Relaxed structures: LaGa0.5Sc0.5O3/YLuO3 on BaTiO3(001)

Each layer is strained to the substrate's lattice, and an alloy is one ordered cell. In a superlattice, the layers' middles were held while the interfaces relaxed.

Bulk YLuO3, strained in its (001) plane, started from a⁻a⁻c⁺ tilts (YLuO3), relaxed in r2SCAN:
{"group": "Pnma", "cell": {"a": 5.649, "b": 8.376, "c": 5.649}, "sites": [["Lu", "4a", 0, 0, 0], ["O", "4c", 0.0727, 0.25, 0.1463], ["O", "8d", 0.1938, 0.0812, 0.6939], ["Y", "4c", 0.0538, 0.75, 0.4762]]}

Bulk YLuO3, strained in its (001) plane, started from a⁻a⁻c⁻ tilts (YLuO3), relaxed in r2SCAN:
{"group": "Imma", "cell": {"a": 5.649, "b": 8.573, "c": 5.649}, "sites": [["Lu", "4a", 0, 0, 0], ["O", "4e", 0, 0.25, 0.1526], ["O", "8g", 0.25, 0.0903, 0.75], ["Y", "4e", 0, 0.25, 0.5418]]}

A superlattice of the two layers (6 Ga, 11 La, 13 Lu, 72 O, 5 Sc and 13 Y atoms), relaxed in r2SCAN:
120
Lattice="5.649 0 0 0 5.649 0 0.0805 0 48.9817" pbc="T T T"
O 4.001 1.021 0.342
O 4.643 3.957 0.318
O 0.509 0.122 1.89
La 5.634 2.577 1.964
O 2.366 2.927 2.012
La 2.871 5.433 2.002
O 4.018 1.21 3.603
O 4.43 3.978 3.601
Ga 2.849 2.807 3.949
Sc 0.023 5.625 3.936
O 1.277 1.624 4.304
O 1.671 4.398 4.306
La 2.808 0.184 5.923
O 3.325 2.704 5.883
La 0.07 3.005 5.932
O 5.202 5.53 5.976
O 1.205 1.59 7.558
O 1.602 4.468 7.559
Ga 0.029 0 7.912
Sc 2.854 2.825 7.912
O 4.105 1.181 8.266
O 4.503 4.059 8.267
O 0.512 0.111 9.841
La 5.641 2.635 9.883
O 2.386 2.935 9.94
La 2.905 5.459 9.898
O 4.044 1.235 11.514
O 4.442 4.005 11.515
Sc 0.044 0 11.869
Ga 2.868 2.825 11.869
O 1.295 1.644 12.222
O 1.693 4.414 12.223
La 2.831 0.19 13.839
O 3.351 2.714 13.797
La 0.096 3.014 13.855
O 5.225 5.538 13.897
O 1.23 1.58 15.475
O 1.628 4.458 15.474
Sc 2.879 2.813 15.824
Ga 0.052 5.636 15.822
O 4.127 1.168 16.171
O 4.527 4.044 16.17
O 0.526 0.092 17.754
La 5.663 2.603 17.772
La 2.921 5.43 17.802
O 2.406 2.922 17.863
O 4.043 1.184 19.415
O 4.5 3.947 19.409
Ga 2.897 2.818 19.8
Sc 0.063 5.636 19.786
O 1.311 1.628 20.148
O 1.795 4.468 20.141
Y 2.903 0.266 21.565
O 3.373 2.52 21.733
La 0.091 3.056 21.71
O 5.061 5.476 21.773
O 1.937 4.758 23.15
O 0.916 1.993 23.509
Lu 0.15 0.029 23.924
Lu 2.819 2.881 23.912
O 4.011 1.189 24.505
O 4.568 4.02 24.494
Y 5.578 2.552 25.866
Y 3.086 5.4 25.925
O 0.933 0.444 25.969
O 2.056 3.312 25.959
O 4.04 1.163 27.325
O 4.615 3.985 27.299
Lu 0.09 0.031 28.04
Lu 2.916 2.865 28.036
O 1.218 1.731 28.745
O 1.794 4.56 28.747
Y 2.764 0.323 30.14
O 3.746 2.429 30.133
Y 0.233 3.142 30.136
O 4.899 5.25 30.131
O 1.176 1.73 31.55
O 1.81 4.554 31.55
Lu 0.081 0 32.229
Lu 2.905 2.825 32.229
O 4 1.095 32.909
O 4.634 3.919 32.909
O 0.907 0.411 34.324
Y 5.595 2.521 34.324
O 2.078 3.235 34.324
Y 3.039 5.345 34.324
O 4 1.095 35.738
O 4.634 3.919 35.738
Lu 0.081 0 36.418
Lu 2.905 2.825 36.418
O 1.176 1.73 37.097
O 1.81 4.554 37.097
Y 2.771 0.304 38.512
O 3.732 2.414 38.512
Y 0.215 3.128 38.512
O 4.903 5.238 38.512
O 1.178 1.731 39.926
O 1.801 4.558 39.927
Lu 0.088 0.01 40.623
Lu 2.889 2.834 40.616
O 4.019 1.129 41.307
O 4.601 3.956 41.316
O 0.925 0.441 42.734
Y 5.544 2.536 42.725
O 2.038 3.262 42.716
Y 3.066 5.358 42.717
O 4.027 1.14 44.112
O 4.583 3.968 44.136
Lu 0.094 0.018 44.831
Lu 2.848 2.825 44.794
O 1.166 1.732 45.599
O 1.797 4.553 45.577
O 3.689 2.436 46.839
O 4.941 5.297 46.931
Y 2.76 0.294 46.987
Y 0.161 3.15 47.017
O 1.676 4.561 48.444
O 1.131 1.62 48.463
Lu 2.949 2.829 48.855
Ga 5.672 5.642 48.852
